Relaxed structures from a DFT study of CHOH adsorbed on Ru(0001) precovered with 1.3 PhEt per nm²

They can include metastable forms and reference structures, such as a clean host or a free molecule. Learned potentials proposed many of the starting structures, and made any amorphous part.

A slab (C17H22ORu100), relaxed in rev-vdW-DF2 with the first 50 atoms held:
140
Lattice="13.5531 0 0 -6.7765 11.7373 0 0 0 25" pbc="T T F"
Ru 0 1.565 6
Ru 2.711 1.565 6
Ru 5.421 1.565 6
Ru 8.132 1.565 6
Ru 10.842 1.565 6
Ru -1.355 3.912 6
Ru 1.355 3.912 6
Ru 4.066 3.912 6
Ru 6.777 3.912 6
Ru 9.487 3.912 6
Ru -2.711 6.26 6
Ru 0 6.26 6
Ru 2.711 6.26 6
Ru 5.421 6.26 6
Ru 8.132 6.26 6
Ru -4.066 8.607 6
Ru -1.355 8.607 6
Ru 1.355 8.607 6
Ru 4.066 8.607 6
Ru 6.776 8.607 6
Ru -5.421 10.955 6
Ru -2.711 10.955 6
Ru 0 10.955 6
Ru 2.711 10.955 6
Ru 5.421 10.955 6
Ru 1.355 0.782 8.138
Ru 4.066 0.782 8.138
Ru 6.777 0.782 8.138
Ru 9.487 0.782 8.138
Ru 12.198 0.782 8.138
Ru 0 3.13 8.138
Ru 2.711 3.13 8.138
Ru 5.421 3.13 8.138
Ru 8.132 3.13 8.138
Ru 10.843 3.13 8.138
Ru -1.355 5.477 8.138
Ru 1.355 5.477 8.138
Ru 4.066 5.477 8.138
Ru 6.777 5.477 8.138
Ru 9.487 5.477 8.138
Ru -2.711 7.825 8.138
Ru 0 7.825 8.138
Ru 2.711 7.825 8.138
Ru 5.421 7.825 8.138
Ru 8.132 7.825 8.138
Ru -4.066 10.172 8.138
Ru -1.355 10.172 8.138
Ru 1.355 10.172 8.138
Ru 4.066 10.172 8.138
Ru 6.777 10.172 8.138
Ru 1.352 3.905 10.239
Ru 1.346 8.612 10.241
Ru 0.001 1.568 10.263
Ru 2.707 1.568 10.273
Ru 5.419 1.572 10.263
Ru 8.132 1.563 10.267
Ru 10.84 1.576 10.264
Ru -1.36 3.914 10.267
Ru 4.065 3.911 10.27
Ru 6.779 3.912 10.291
Ru 9.488 3.904 10.28
Ru -2.713 6.263 10.273
Ru 0.006 6.264 10.275
Ru 2.709 6.254 10.263
Ru 5.423 6.265 10.297
Ru 8.13 6.263 10.282
Ru -4.074 8.613 10.274
Ru -1.351 8.612 10.281
Ru 4.064 8.61 10.267
Ru 6.775 8.601 10.256
Ru -5.417 10.949 10.284
Ru 0 10.948 10.273
Ru 2.706 10.945 10.288
Ru -2.712 10.959 10.278
Ru 5.419 10.959 10.275
Ru 1.366 0.79 12.334
Ru 4.102 0.756 12.323
Ru 6.787 0.773 12.336
Ru 9.489 0.777 12.34
Ru 12.149 0.794 12.315
Ru 5.462 3.128 12.329
Ru 8.136 3.12 12.34
Ru 10.815 3.111 12.332
Ru 6.798 5.427 12.347
Ru 9.523 5.44 12.331
Ru -1.387 5.502 12.33
Ru -2.657 7.82 12.331
Ru -1.387 10.189 12.338
Ru 4.066 10.228 12.333
Ru -0.039 3.118 12.378
Ru 2.76 3.109 12.423
Ru 1.348 5.457 12.358
Ru 4.083 5.462 12.351
Ru -0.038 7.827 12.405
Ru 2.699 7.829 12.388
Ru 5.423 7.826 12.42
Ru 8.182 7.777 12.449
Ru -4.024 10.197 12.362
Ru 1.35 10.238 12.417
Ru 6.778 10.216 12.366
H 3.93 7.02 13.393
C 1.387 8.631 13.652
C 1.44 2.297 14.412
C -5.315 9.465 14.394
C 0.17 2.993 14.522
C 0.171 4.425 14.495
C 2.651 4.434 14.482
C 1.404 5.174 14.503
C 7.189 7.251 14.524
C 5.766 9.294 14.521
C 6.944 10.114 14.506
C 2.7 2.998 14.571
C 5.871 7.863 14.563
C 8.392 8.032 14.596
H 1.449 1.228 14.688
H 9.608 5.443 14.738
H -3.013 7.854 14.743
H -4.434 10.082 14.659
H -0.749 4.95 14.784
H 3.56 4.974 14.782
H 7.243 6.199 14.828
H 4.817 9.752 14.826
H 3.946 1.28 14.916
H -0.694 2.462 14.928
H 1.404 6.177 14.936
H 6.887 11.122 14.924
H 4.793 2.828 15.021
O 1.347 8.615 15.016
H 5.079 7.311 15.072
C 3.844 2.322 15.287
C -3.917 7.557 15.326
H 0.656 9.245 15.31
C 9.698 6.073 15.648
H -2.889 5.821 16.11
H 8.9 5.767 16.341
H -3.848 8.133 16.27
C 3.654 2.318 16.81
H 2.731 1.79 17.092
H 3.586 3.345 17.2
H 4.499 1.819 17.306

A slab (C17H22ORu100), relaxed in rev-vdW-DF2 with the first 50 atoms held:
140
Lattice="13.5531 0 0 -6.7765 11.7373 0 0 0 25" pbc="T T F"
Ru 0 1.565 6
Ru 2.711 1.565 6
Ru 5.421 1.565 6
Ru 8.132 1.565 6
Ru 10.842 1.565 6
Ru -1.355 3.912 6
Ru 1.355 3.912 6
Ru 4.066 3.912 6
Ru 6.777 3.912 6
Ru 9.487 3.912 6
Ru -2.711 6.26 6
Ru 0 6.26 6
Ru 2.711 6.26 6
Ru 5.421 6.26 6
Ru 8.132 6.26 6
Ru -4.066 8.607 6
Ru -1.355 8.607 6
Ru 1.355 8.607 6
Ru 4.066 8.607 6
Ru 6.776 8.607 6
Ru -5.421 10.955 6
Ru -2.711 10.955 6
Ru 0 10.955 6
Ru 2.711 10.955 6
Ru 5.421 10.955 6
Ru 1.355 0.782 8.138
Ru 4.066 0.782 8.138
Ru 6.777 0.782 8.138
Ru 9.487 0.782 8.138
Ru 12.198 0.782 8.138
Ru 0 3.13 8.138
Ru 2.711 3.13 8.138
Ru 5.421 3.13 8.138
Ru 8.132 3.13 8.138
Ru 10.843 3.13 8.138
Ru -1.355 5.477 8.138
Ru 1.355 5.477 8.138
Ru 4.066 5.477 8.138
Ru 6.777 5.477 8.138
Ru 9.487 5.477 8.138
Ru -2.711 7.825 8.138
Ru 0 7.825 8.138
Ru 2.711 7.825 8.138
Ru 5.421 7.825 8.138
Ru 8.132 7.825 8.138
Ru -4.066 10.172 8.138
Ru -1.355 10.172 8.138
Ru 1.355 10.172 8.138
Ru 4.066 10.172 8.138
Ru 6.777 10.172 8.138
Ru -1.347 3.913 10.246
Ru 8.123 6.266 10.241
Ru -0.001 10.953 10.247
Ru -0.004 1.574 10.271
Ru 2.707 1.568 10.277
Ru 5.414 1.564 10.274
Ru 8.132 1.559 10.285
Ru 10.846 1.566 10.29
Ru 1.348 3.912 10.274
Ru 4.072 3.912 10.264
Ru 6.771 3.907 10.264
Ru 9.487 3.917 10.281
Ru 0.002 6.249 10.288
Ru -2.714 6.254 10.281
Ru 2.72 6.262 10.279
Ru 5.425 6.262 10.277
Ru -4.069 8.608 10.264
Ru -1.348 8.605 10.285
Ru 1.354 8.608 10.278
Ru 4.064 8.609 10.272
Ru 6.776 8.601 10.275
Ru 5.427 10.947 10.277
Ru -5.418 10.951 10.263
Ru -2.714 10.958 10.28
Ru 2.71 10.952 10.277
Ru 12.213 0.73 12.336
Ru 1.358 0.79 12.337
Ru 4.018 0.814 12.342
Ru 2.713 3.13 12.341
Ru 5.385 3.14 12.324
Ru 8.121 3.123 12.342
Ru 1.396 5.498 12.339
Ru 4.04 5.451 12.33
Ru -2.698 7.814 12.333
Ru 2.744 7.787 12.33
Ru -4.09 10.205 12.322
Ru 4.117 10.17 12.329
Ru 6.776 10.22 12.325
Ru 6.764 0.798 12.367
Ru 9.539 0.784 12.359
Ru 0.068 3.09 12.417
Ru 10.829 3.107 12.417
Ru -1.334 5.523 12.402
Ru 6.751 5.451 12.389
Ru 9.47 5.495 12.357
Ru -0.003 7.762 12.356
Ru 5.391 7.849 12.355
Ru 8.133 7.881 12.425
Ru -1.385 10.155 12.367
Ru 1.402 10.15 12.417
H 9.533 2.371 13.479
C -1.324 3.879 13.631
C 9.289 7.078 14.449
C 6.833 7.22 14.428
C 0.049 9.421 14.418
C 6.894 0.556 14.511
C 7.936 5.003 14.521
C 9.236 5.632 14.505
C 6.734 5.777 14.537
C -1.195 10.161 14.508
C 1.339 11.513 14.469
C -1.142 11.599 14.481
C 8.106 7.902 14.564
C 1.334 10.074 14.565
H -3.305 7.544 14.727
H 5.934 7.802 14.701
H 0.01 8.35 14.688
H 9.044 0.282 14.771
H 4.733 0.416 14.774
H 7.883 3.955 14.835
H 6.93 1.557 14.948
H 10.083 5.096 14.938
H 5.815 5.344 14.937
H 2.514 8.316 14.933
H -4.488 9.79 14.936
O -1.334 3.95 14.993
H -2.066 9.673 14.952
H 3.415 9.837 15.026
H 7.304 9.846 14.998
H -0.407 4.028 15.304
C 8.176 9.226 15.287
C 2.451 9.364 15.294
C 8.225 9.055 16.811
C 2.254 9.383 16.815
H -4.444 8.475 17.116
H 1.314 8.887 17.098
H 7.332 8.524 17.174
H 2.22 10.415 17.195
H 3.079 8.86 17.321
H -5.285 10.033 17.311

A slab (C17H22ORu100), relaxed in rev-vdW-DF2 with the first 50 atoms held:
140
Lattice="13.5531 0 0 -6.7765 11.7373 0 0 0 25" pbc="T T F"
Ru 0 1.565 6
Ru 2.711 1.565 6
Ru 5.421 1.565 6
Ru 8.132 1.565 6
Ru 10.842 1.565 6
Ru -1.355 3.912 6
Ru 1.355 3.912 6
Ru 4.066 3.912 6
Ru 6.777 3.912 6
Ru 9.487 3.912 6
Ru -2.711 6.26 6
Ru 0 6.26 6
Ru 2.711 6.26 6
Ru 5.421 6.26 6
Ru 8.132 6.26 6
Ru -4.066 8.607 6
Ru -1.355 8.607 6
Ru 1.355 8.607 6
Ru 4.066 8.607 6
Ru 6.776 8.607 6
Ru -5.421 10.955 6
Ru -2.711 10.955 6
Ru 0 10.955 6
Ru 2.711 10.955 6
Ru 5.421 10.955 6
Ru 1.355 0.782 8.138
Ru 4.066 0.782 8.138
Ru 6.777 0.782 8.138
Ru 9.487 0.782 8.138
Ru 12.198 0.782 8.138
Ru 0 3.13 8.138
Ru 2.711 3.13 8.138
Ru 5.421 3.13 8.138
Ru 8.132 3.13 8.138
Ru 10.843 3.13 8.138
Ru -1.355 5.477 8.138
Ru 1.355 5.477 8.138
Ru 4.066 5.477 8.138
Ru 6.777 5.477 8.138
Ru 9.487 5.477 8.138
Ru -2.711 7.825 8.138
Ru 0 7.825 8.138
Ru 2.711 7.825 8.138
Ru 5.421 7.825 8.138
Ru 8.132 7.825 8.138
Ru -4.066 10.172 8.138
Ru -1.355 10.172 8.138
Ru 1.355 10.172 8.138
Ru 4.066 10.172 8.138
Ru 6.777 10.172 8.138
Ru 6.775 8.609 10.246
Ru -0.001 1.564 10.26
Ru 2.713 1.565 10.28
Ru 5.42 1.57 10.254
Ru 8.13 1.567 10.272
Ru 10.844 1.565 10.281
Ru -1.348 3.904 10.276
Ru 1.352 3.908 10.275
Ru 4.063 3.914 10.278
Ru 6.785 3.904 10.279
Ru 9.483 3.905 10.289
Ru -2.712 6.259 10.261
Ru -0.003 6.261 10.265
Ru 2.71 6.262 10.264
Ru 5.427 6.254 10.273
Ru 8.13 6.251 10.269
Ru -4.067 8.607 10.258
Ru -1.356 8.59 10.272
Ru 1.357 8.6 10.261
Ru 4.074 8.608 10.279
Ru -5.424 10.948 10.276
Ru 0.003 10.949 10.291
Ru 5.426 10.95 10.274
Ru -2.712 10.958 10.294
Ru 2.715 10.958 10.282
Ru 1.37 0.824 12.325
Ru 4.041 0.778 12.325
Ru 9.519 0.759 12.324
Ru 12.195 0.821 12.327
Ru 0.01 3.13 12.339
Ru 2.675 3.147 12.327
Ru 10.871 3.138 12.334
Ru -1.349 5.439 12.32
Ru 1.362 5.48 12.338
Ru 4.012 5.485 12.318
Ru 6.784 5.461 12.323
Ru 9.525 5.489 12.322
Ru 2.66 7.811 12.334
Ru -4.061 10.208 12.338
Ru -1.362 10.155 12.337
Ru 1.397 10.152 12.32
Ru 6.781 0.733 12.42
Ru 5.37 3.173 12.423
Ru -2.683 7.788 12.407
Ru 0.017 7.778 12.427
Ru 5.4 7.8 12.379
Ru 8.173 7.808 12.361
Ru 4.032 10.184 12.354
Ru 6.782 10.226 12.413
Ru 8.185 3.135 12.474
C -1.36 8.056 13.956
C 5.507 9.489 14.422
C 7.972 9.472 14.432
C 7.354 1.046 14.52
C 5.922 1.094 14.478
C 5.24 2.384 14.498
C 6.01 3.591 14.515
C 6.719 7.332 14.506
C 5.474 8.044 14.526
C 7.984 8.023 14.506
O -1.339 9.459 14.475
C 6.745 10.233 14.55
C 8.157 2.275 14.617
C 7.475 3.533 14.563
H 10.726 3.677 14.638
H -4.647 9.99 14.71
H 4.581 10.025 14.696
H 5.362 0.228 14.842
H 6.716 6.287 14.829
H -1.34 7.38 14.829
H -0.426 9.608 14.804
H 7.823 0.146 14.931
H 12.656 0.427 14.915
H 4.219 2.412 14.885
H 5.526 4.484 14.919
H 8.857 7.534 14.944
H 4.585 7.567 14.946
H 0.87 0.4 14.971
H 10.009 1.251 14.987
H 7.989 4.4 14.987
C 6.745 11.563 15.265
C 9.434 2.091 15.427
C 10.351 3.288 15.609
H 9.851 4.128 16.115
H 11.234 3.01 16.203
H 9.108 1.737 16.427
C 6.691 11.406 16.79
H 5.781 10.869 17.099
H -5.994 10.839 17.159
H -0.085 0.652 17.282

A slab (C17H22ORu100), relaxed in rev-vdW-DF2 with the first 50 atoms held:
140
Lattice="13.5531 0 0 -6.7765 11.7373 0 0 0 25" pbc="T T F"
Ru 0 1.565 6
Ru 2.711 1.565 6
Ru 5.421 1.565 6
Ru 8.132 1.565 6
Ru 10.842 1.565 6
Ru -1.355 3.912 6
Ru 1.355 3.912 6
Ru 4.066 3.912 6
Ru 6.777 3.912 6
Ru 9.487 3.912 6
Ru -2.711 6.26 6
Ru 0 6.26 6
Ru 2.711 6.26 6
Ru 5.421 6.26 6
Ru 8.132 6.26 6
Ru -4.066 8.607 6
Ru -1.355 8.607 6
Ru 1.355 8.607 6
Ru 4.066 8.607 6
Ru 6.776 8.607 6
Ru -5.421 10.955 6
Ru -2.711 10.955 6
Ru 0 10.955 6
Ru 2.711 10.955 6
Ru 5.421 10.955 6
Ru 1.355 0.782 8.138
Ru 4.066 0.782 8.138
Ru 6.777 0.782 8.138
Ru 9.487 0.782 8.138
Ru 12.198 0.782 8.138
Ru 0 3.13 8.138
Ru 2.711 3.13 8.138
Ru 5.421 3.13 8.138
Ru 8.132 3.13 8.138
Ru 10.843 3.13 8.138
Ru -1.355 5.477 8.138
Ru 1.355 5.477 8.138
Ru 4.066 5.477 8.138
Ru 6.777 5.477 8.138
Ru 9.487 5.477 8.138
Ru -2.711 7.825 8.138
Ru 0 7.825 8.138
Ru 2.711 7.825 8.138
Ru 5.421 7.825 8.138
Ru 8.132 7.825 8.138
Ru -4.066 10.172 8.138
Ru -1.355 10.172 8.138
Ru 1.355 10.172 8.138
Ru 4.066 10.172 8.138
Ru 6.777 10.172 8.138
Ru -1.344 3.914 10.247
Ru 6.774 8.604 10.241
Ru 0 10.955 10.245
Ru -0.003 1.573 10.265
Ru 2.71 1.566 10.281
Ru 5.423 1.562 10.281
Ru 8.131 1.56 10.275
Ru 10.847 1.567 10.295
Ru 1.349 3.909 10.274
Ru 4.07 3.914 10.28
Ru 6.772 3.913 10.274
Ru 9.492 3.913 10.284
Ru -0.001 6.246 10.292
Ru -2.711 6.251 10.271
Ru 2.718 6.263 10.265
Ru 5.427 6.263 10.278
Ru 8.124 6.265 10.271
Ru -4.062 8.615 10.258
Ru -1.349 8.599 10.27
Ru 1.355 8.603 10.277
Ru 4.069 8.607 10.269
Ru -5.411 10.949 10.27
Ru 5.424 10.942 10.276
Ru -2.707 10.957 10.289
Ru 2.71 10.956 10.29
Ru 1.362 0.82 12.329
Ru 12.206 0.762 12.325
Ru 2.71 3.124 12.344
Ru 5.408 3.167 12.333
Ru 8.139 3.182 12.347
Ru 4.034 5.446 12.332
Ru 6.785 5.432 12.35
Ru 1.396 5.494 12.336
Ru 9.478 5.494 12.325
Ru -2.703 7.779 12.318
Ru 2.693 7.786 12.322
Ru -4.066 10.184 12.333
Ru 4.068 10.188 12.344
Ru 4.018 0.805 12.355
Ru 6.772 0.819 12.402
Ru 9.547 0.787 12.365
Ru 0.058 3.097 12.418
Ru 10.81 3.114 12.434
Ru -1.362 5.537 12.415
Ru -0.001 7.764 12.35
Ru 5.38 7.799 12.413
Ru 8.163 7.811 12.364
Ru -1.384 10.141 12.368
Ru 1.375 10.153 12.367
Ru 6.788 10.204 12.368
H 9.518 2.405 13.488
C -1.34 3.889 13.637
C 6.691 7.161 14.437
C 5.438 9.28 14.431
C -1.299 11.706 14.413
C 6.71 0.723 14.55
C 7.95 7.876 14.503
C 7.918 9.319 14.471
C -0.072 9.551 14.463
C 6.672 10.036 14.512
C -1.321 10.262 14.508
C 1.184 10.258 14.516
C 1.163 11.702 14.475
C 5.415 7.835 14.554
H 4.548 0.499 14.689
H 6.712 6.095 14.719
H -0.075 8.489 14.748
H 4.518 9.815 14.721
H 8.859 0.482 14.784
H -4.729 9.862 14.774
H 8.814 7.373 14.944
H -2.198 9.767 14.932
H 6.647 11.044 14.934
H 5.81 2.624 14.979
O -1.328 3.945 14.995
H 4.239 6.099 15.012
H 3.321 7.604 14.973
H 2.047 9.758 14.962
H 7.577 2.624 15.057
C 6.683 2.027 15.315
H -0.405 4.106 15.284
C 4.286 7.167 15.302
C 6.614 1.806 16.832
C 4.438 7.297 16.823
H 5.711 1.241 17.108
H 4.456 8.354 17.131
H 7.489 1.241 17.187
H 5.375 6.832 17.165
H 3.603 6.804 17.342
H 6.591 2.767 17.365
